Relaxed structures: Fm-3m ThGe(100) on F-43m ZnTe(100)

2 cells of ThGe(100) on 2 of ZnTe(100), with [010] along [001]; the film is strained by +0.2% and +0.2% in the plane and +0.2% along its normal. The learned potential PET-MAD placed the film on the substrate, for up to three pairs of terminations. DFT then relaxed up to 6 Å on each side of the interface, with the rest of the substrate held and the rest of the film rigid, and the same atoms of each slab alone.

The interface (8 Ge, 12 Te, 8 Th and 12 Zn atoms), relaxed in r2SCAN+rVV10:
40
Lattice="4.303 4.303 0 -4.303 4.303 0 0 0 40.96" pbc="T T F"
Zn -0.003 0.005 6.641
Te 0.002 2.439 6.688
Te 0.004 6.177 6.685
Zn -2.15 2.154 8.279
Zn -2.147 6.455 8.277
Te -2.165 4.304 9.815
Te 2.165 4.303 9.815
Zn 0 0 11.34
Zn 0 4.303 11.34
Te 0 2.151 12.861
Te 0 6.455 12.861
Zn -2.151 2.151 14.383
Zn 2.151 2.151 14.383
Te -2.151 4.303 15.904
Te 2.151 4.303 15.904
Zn 0 0 17.425
Zn 0 4.303 17.425
Te 0 2.159 18.945
Te -0.001 6.448 18.941
Zn -2.149 6.456 20.465
Zn 2.147 6.456 20.465
Te -2.323 4.306 21.985
Te 2.321 4.306 21.984
Zn -0.001 4.251 23.127
Ge -0.001 2.31 25.127
Ge -0.001 6.375 25.125
Th -2.22 4.347 25.227
Th 2.218 4.347 25.226
Th 0 2.216 28.197
Ge -2.177 4.353 28.224
Ge 2.175 4.353 28.224
Th -0.001 6.491 28.194
Ge -0.004 2.203 31.24
Th -2.151 4.353 31.223
Th 2.152 4.353 31.223
Ge -0.004 6.506 31.24
Th 0.004 2.198 34.171
Th 0.004 6.501 34.171
Ge -2.146 4.348 34.338
Ge 2.157 4.348 34.338

The strained slab of Fm-3m ThGe(100) alone (8 Ge and 8 Th atoms), relaxed in r2SCAN+rVV10:
16
Lattice="4.303 4.303 0 -4.303 4.303 0 0 0 22.4" pbc="T T F"
Ge -0.002 2.204 6.618
Ge -0.002 6.507 6.618
Th -2.154 4.355 6.752
Th 2.149 4.355 6.752
Th -0.003 2.205 9.673
Ge -2.155 4.356 9.689
Ge 2.148 4.356 9.689
Th -0.003 6.508 9.673
Ge -0.007 2.205 12.71
Th -2.154 4.356 12.692
Th 2.149 4.356 12.692
Ge -0.007 6.508 12.71
Th 0 2.201 15.641
Th 0 6.504 15.641
Ge -2.149 4.351 15.807
Ge 2.154 4.351 15.807

The interface (8 Ge, 12 Te, 8 Th and 12 Zn atoms), relaxed in r2SCAN+rVV10:
40
Lattice="4.303 4.303 0 -4.303 4.303 0 0 0 43.2" pbc="T T F"
Te 0.006 6.438 7.252
Zn -1.569 6.461 9.178
Zn 1.576 6.464 9.183
Te -2.152 4.312 10.574
Te 2.153 4.307 10.572
Zn 0 0.021 12.113
Zn 0.001 4.281 12.11
Te 0 2.151 13.624
Te 0 6.455 13.624
Zn -2.151 2.151 15.145
Zn 2.151 2.151 15.145
Te -2.151 4.303 16.667
Te 2.151 4.303 16.667
Zn 0 0 18.188
Zn 0 4.303 18.188
Te 0 2.151 19.709
Te 0 6.455 19.709
Zn -2.107 2.174 21.233
Zn 2.107 2.174 21.231
Te -2.288 4.312 22.764
Te 2.282 4.31 22.765
Zn -0.003 5.011 24.089
Zn -0.003 7.505 24.426
Te -0.007 2.265 24.685
Th -2.11 5.808 26.753
Th 2.096 5.809 26.755
Ge -0.006 3.668 26.906
Ge -0.007 8.007 26.876
Th -0.009 3.615 29.829
Ge -2.145 5.786 29.78
Ge 2.127 5.786 29.781
Th -0.009 7.949 29.804
Ge -0.013 3.627 32.825
Th -2.16 5.777 32.807
Th 2.143 5.777 32.807
Ge -0.013 7.93 32.825
Th -0.005 3.623 35.756
Th -0.005 7.926 35.756
Ge -2.155 5.773 35.922
Ge 2.148 5.773 35.922
